Relaxed structures: I4/m Nb5Se4(100) on Fm-3m NaCl(100)

4 cells of Nb5Se4(100) on 9 of NaCl(100), with [012] along [011]; the film is strained by +4.2% and −2.5% in the plane and −0.8% along its normal. The learned potential PET-MAD placed the film on the substrate, for up to three pairs of terminations. DFT then relaxed up to 6 Å on each side of the interface, with the rest of the substrate held and the rest of the film rigid, and the same atoms of each slab alone.

The interface (63 Cl, 63 Na, 60 Nb and 48 Se atoms), relaxed in r2SCAN+rVV10:
234
Lattice="-11.7764 0 0 -3.9255 -11.7764 0 0 0 50.4" pbc="T T F"
Cl -13.736 -9.816 7.398
Cl -9.811 -9.816 7.398
Cl -5.885 -9.816 7.398
Cl -13.736 -5.891 7.398
Cl -9.811 -5.891 7.398
Cl -5.885 -5.891 7.398
Cl -9.811 -1.965 7.398
Cl -5.885 -1.965 7.398
Cl -1.96 -1.965 7.398
Na -11.773 -7.852 7.504
Na -7.848 -7.852 7.504
Na -3.922 -7.852 7.504
Na -11.773 -3.926 7.504
Na -7.848 -3.926 7.504
Na -3.922 -3.926 7.504
Na -11.773 -0.001 7.504
Na -7.848 -0.001 7.504
Na -3.922 -0.001 7.504
Na -13.728 -9.809 10.212
Na -9.803 -9.809 10.212
Na -5.877 -9.809 10.212
Cl -11.774 -7.851 10.243
Cl -7.848 -7.851 10.243
Cl -3.923 -7.851 10.243
Na -13.728 -5.883 10.212
Na -9.803 -5.883 10.212
Na -5.877 -5.883 10.212
Cl -11.774 -3.926 10.243
Cl -7.848 -3.926 10.243
Cl -3.923 -3.926 10.243
Na -9.803 -1.958 10.212
Na -5.877 -1.958 10.212
Na -1.952 -1.958 10.212
Cl -11.774 -0.001 10.243
Cl -7.848 -0.001 10.243
Cl -3.923 -0.001 10.243
Cl -13.739 -9.814 13.01
Cl -9.814 -9.814 13.01
Cl -5.888 -9.814 13.01
Na -11.776 -7.851 13.01
Na -7.851 -7.851 13.01
Na -3.925 -7.851 13.01
Cl -9.814 -5.888 13.01
Cl -5.888 -5.888 13.01
Cl -1.963 -5.888 13.01
Na -11.776 -3.925 13.01
Na -7.851 -3.925 13.01
Na -3.925 -3.925 13.01
Cl -9.814 -1.963 13.01
Cl -5.888 -1.963 13.01
Cl -1.963 -1.963 13.01
Na -7.851 0 13.01
Na -3.925 0 13.01
Na 0 0 13.01
Na -13.739 -9.814 15.786
Na -9.814 -9.814 15.786
Na -5.888 -9.814 15.786
Cl -11.776 -7.851 15.786
Cl -7.851 -7.851 15.786
Cl -3.925 -7.851 15.786
Na -9.814 -5.888 15.786
Na -5.888 -5.888 15.786
Na -1.963 -5.888 15.786
Cl -11.776 -3.925 15.786
Cl -7.851 -3.925 15.786
Cl -3.925 -3.925 15.786
Na -9.814 -1.963 15.786
Na -5.888 -1.963 15.786
Na -1.963 -1.963 15.786
Cl -7.851 0 15.786
Cl -3.925 0 15.786
Cl 0 0 15.786
Cl -13.739 -9.814 18.561
Cl -9.814 -9.814 18.561
Cl -5.888 -9.814 18.561
Na -11.776 -7.851 18.561
Na -7.851 -7.851 18.561
Na -3.925 -7.851 18.561
Cl -9.814 -5.888 18.561
Cl -5.888 -5.888 18.561
Cl -1.963 -5.888 18.561
Na -11.776 -3.925 18.561
Na -7.851 -3.925 18.561
Na -3.925 -3.925 18.561
Cl -9.814 -1.963 18.561
Cl -5.888 -1.963 18.561
Cl -1.963 -1.963 18.561
Na -7.851 0 18.561
Na -3.925 0 18.561
Na 0 0 18.561
Na -9.824 -5.866 21.228
Cl -11.754 -11.755 21.329
Cl -7.867 -11.764 21.341
Na -13.724 -9.789 21.345
Na -5.896 -9.805 21.325
Cl -3.93 -7.861 21.311
Na -5.867 -5.889 21.309
Cl -3.928 -3.883 21.333
Na -9.819 -1.953 21.287
Cl -0.006 -0.003 21.3
Na -9.821 -9.783 21.435
Cl -11.739 -7.785 21.428
Cl -7.897 -7.807 21.404
Na -1.997 -5.887 21.399
Cl -11.777 -3.958 21.416
Cl -7.872 -3.948 21.356
Na -1.959 -1.952 21.424
Na -5.895 -1.948 21.379
Cl -9.812 -2.012 23.932
Cl -5.882 -9.887 24.029
Cl -13.688 -9.782 24.05
Cl -5.905 -5.877 23.975
Na -11.799 -11.747 24.115
Na -7.871 -11.73 24.104
Cl -2.099 -5.87 24.139
Na -3.969 -3.9 24.121
Na -11.725 -0.012 24.057
Na -3.97 -7.886 24.157
Na -7.755 -3.795 24.151
Cl -5.871 -1.874 24.198
Cl -9.793 -9.676 24.276
Na -7.66 -7.93 24.259
Na -11.894 -7.795 24.332
Na -11.911 -3.848 24.301
Cl -2.005 -1.917 24.307
Cl -10.71 -5.743 25.801
Se -3.788 -10.867 26.869
Se -7.591 -4.909 26.881
Se -5.806 -7.924 27.203
Se -9.748 -2.055 27.277
Nb -8.247 -7.142 28.247
Nb -9.959 -4.68 28.179
Nb -6.046 -10.496 28.26
Nb -12.19 -1.302 28.273
Nb -13.975 -11.642 28.85
Nb -3.928 -9.046 28.808
Nb -7.84 -3.153 28.828
Nb -6.078 -5.742 28.854
Se -8.528 -9.774 29.203
Se -12.448 -3.914 29.198
Se -10.587 -6.929 29.484
Se -2.76 -1.035 29.492
Nb -6.358 -8.294 29.979
Nb -10.277 -2.434 29.984
Nb -4.484 -11.288 30.25
Nb -8.39 -5.404 30.239
Se -4.095 -6.751 30.434
Se -8.029 -0.852 30.431
Se -13.989 -9.727 30.67
Se -6.122 -3.836 30.679
Nb -7.054 -10.758 31.279
Nb -8.839 -8.069 31.282
Nb -10.973 -4.884 31.272
Nb -0.992 -2.192 31.267
Nb -4.472 -8.946 31.965
Nb -6.306 -6.272 31.965
Nb -8.396 -3.056 31.959
Nb -10.233 -0.389 31.958
Se -10.847 -9.499 32.22
Se -12.808 -6.494 32.194
Se -2.995 -3.61 32.222
Se -4.959 -0.601 32.197
Se -4.924 -11.619 32.867
Se -6.879 -8.679 32.932
Se -8.846 -5.729 32.864
Se -10.806 -2.793 32.921
Nb -7.448 -0.306 33.05
Nb -13.318 -9.009 33.106
Nb -3.518 -6.192 33.055
Nb -5.465 -3.118 33.109
Nb -8.807 -10.187 33.75
Nb -10.77 -7.243 33.75
Nb -12.733 -4.299 33.75
Nb -2.919 -1.355 33.75
Se -13.594 -11.403 34.426
Se -3.78 -8.459 34.426
Se -5.743 -5.515 34.426
Se -7.706 -2.571 34.426
Nb -11.339 -9.818 34.989
Nb -13.302 -6.874 34.989
Nb -3.489 -3.93 34.989
Nb -5.451 -0.986 34.989
Se -7.122 -11.179 35.553
Se -9.085 -8.235 35.553
Se -11.048 -5.291 35.553
Se -1.234 -2.347 35.553
Nb -13.865 -9.448 36.231
Nb -4.051 -6.504 36.231
Nb -6.014 -3.56 36.231
Nb -7.977 -0.616 36.231
Nb -9.35 -10.56 36.911
Nb -11.313 -7.616 36.911
Nb -13.276 -4.672 36.911
Nb -3.462 -1.728 36.911
Se -4.043 -11.008 37.055
Se -6.006 -8.064 37.055
Se -7.969 -5.12 37.055
Se -9.931 -2.176 37.055
Se -11.79 -10.129 37.756
Se -13.753 -7.185 37.756
Se -3.939 -4.241 37.756
Se -5.902 -1.297 37.756
Nb -6.518 -10.595 37.992
Nb -8.481 -7.651 37.992
Nb -10.443 -4.707 37.992
Nb -0.63 -1.763 37.992
Nb -13.716 -11.68 38.591
Nb -3.902 -8.736 38.591
Nb -5.865 -5.791 38.591
Nb -7.828 -2.847 38.591
Se -8.662 -9.895 39.457
Se -10.625 -6.951 39.457
Se -12.587 -4.007 39.457
Se -2.774 -1.063 39.457
Nb -4.465 -11.299 39.743
Nb -6.428 -8.354 39.743
Nb -8.39 -5.41 39.743
Nb -10.353 -2.466 39.743
Se -14.107 -9.83 40.513
Se -4.294 -6.886 40.513
Se -6.256 -3.942 40.513
Se -8.219 -0.998 40.513
Nb -6.778 -10.74 41.228
Nb -8.741 -7.796 41.228
Nb -10.704 -4.852 41.228
Nb -0.89 -1.908 41.228
Nb -4.733 -9.334 41.715
Nb -6.695 -6.39 41.715
Nb -8.658 -3.446 41.715
Nb -10.621 -0.501 41.715
Se -5.037 -11.688 43.071
Se -7 -8.744 43.071
Se -8.963 -5.8 43.071
Se -10.925 -2.856 43.071

The strained slab of I4/m Nb5Se4(100) alone (60 Nb and 48 Se atoms), relaxed in r2SCAN+rVV10:
108
Lattice="-11.7764 0 0 -3.9255 -11.7764 0 0 0 30.24" pbc="T T F"
Se -5.797 -7.913 6.99
Se -9.723 -2.024 6.99
Se -3.89 -10.889 7.378
Se -7.816 -5 7.378
Nb -6.299 -10.119 8.437
Nb -8.021 -7.546 8.437
Nb -10.225 -4.231 8.437
Nb -11.947 -1.658 8.437
Nb -4.177 -8.687 8.973
Nb -5.911 -6.1 8.953
Nb -8.102 -2.799 8.973
Nb -9.836 -0.212 8.953
Se -10.501 -6.837 9.424
Se -2.65 -0.949 9.424
Se -8.64 -9.856 9.669
Se -12.566 -3.967 9.669
Nb -4.402 -11.228 10.161
Nb -8.327 -5.339 10.161
Nb -6.436 -8.332 10.417
Nb -10.361 -2.444 10.417
Se -13.92 -9.666 10.573
Se -6.07 -3.778 10.573
Se -4.169 -6.764 10.807
Se -8.094 -0.876 10.807
Nb -6.891 -10.978 11.469
Nb -8.997 -7.819 11.472
Nb -10.816 -5.09 11.469
Nb -1.147 -1.931 11.472
Nb -4.328 -9.175 12.122
Nb -6.411 -5.969 12.117
Nb -8.253 -3.287 12.122
Nb -10.337 -0.081 12.117
Se -10.845 -9.421 12.368
Se -12.81 -6.53 12.388
Se -2.994 -3.533 12.368
Se -4.958 -0.642 12.388
Se -6.866 -8.639 13.048
Se -10.792 -2.751 13.048
Se -4.902 -11.59 13.082
Se -8.827 -5.702 13.081
Nb -13.332 -9.108 13.209
Nb -5.482 -3.22 13.209
Nb -3.505 -6.054 13.259
Nb -7.43 -0.166 13.259
Nb -8.798 -10.159 13.911
Nb -10.76 -7.215 13.911
Nb -12.723 -4.271 13.911
Nb -2.909 -1.327 13.911
Se -13.584 -11.375 14.587
Se -3.77 -8.431 14.587
Se -5.733 -5.487 14.587
Se -7.696 -2.543 14.587
Nb -11.33 -9.79 15.149
Nb -13.292 -6.845 15.149
Nb -3.479 -3.901 15.149
Nb -5.441 -0.957 15.149
Se -7.113 -11.15 15.714
Se -9.075 -8.206 15.714
Se -11.038 -5.262 15.714
Se -1.224 -2.318 15.714
Nb -13.855 -9.42 16.391
Nb -4.042 -6.476 16.391
Nb -6.004 -3.532 16.391
Nb -7.967 -0.588 16.391
Nb -9.34 -10.532 17.072
Nb -11.303 -7.588 17.072
Nb -13.266 -4.644 17.072
Nb -3.452 -1.7 17.072
Se -4.033 -10.98 17.216
Se -5.996 -8.036 17.216
Se -7.959 -5.092 17.216
Se -9.921 -2.148 17.216
Se -11.78 -10.101 17.917
Se -13.743 -7.157 17.917
Se -3.93 -4.213 17.917
Se -5.892 -1.268 17.917
Nb -6.508 -10.567 18.153
Nb -8.471 -7.623 18.153
Nb -10.433 -4.679 18.153
Nb -0.62 -1.734 18.153
Nb -13.706 -11.651 18.752
Nb -3.892 -8.707 18.752
Nb -5.855 -5.763 18.752
Nb -7.818 -2.819 18.752
Se -8.652 -9.867 19.618
Se -10.615 -6.923 19.618
Se -12.578 -3.979 19.618
Se -2.764 -1.035 19.618
Nb -4.455 -11.27 19.904
Nb -6.418 -8.326 19.904
Nb -8.38 -5.382 19.904
Nb -10.343 -2.438 19.904
Se -14.098 -9.802 20.674
Se -4.284 -6.858 20.674
Se -6.247 -3.914 20.674
Se -8.209 -0.97 20.674
Nb -6.768 -10.712 21.388
Nb -8.731 -7.768 21.388
Nb -10.694 -4.824 21.388
Nb -0.88 -1.879 21.388
Nb -4.723 -9.305 21.876
Nb -6.685 -6.361 21.876
Nb -8.648 -3.417 21.876
Nb -10.611 -0.473 21.876
Se -5.027 -11.66 23.232
Se -6.99 -8.716 23.232
Se -8.953 -5.772 23.232
Se -10.915 -2.828 23.232
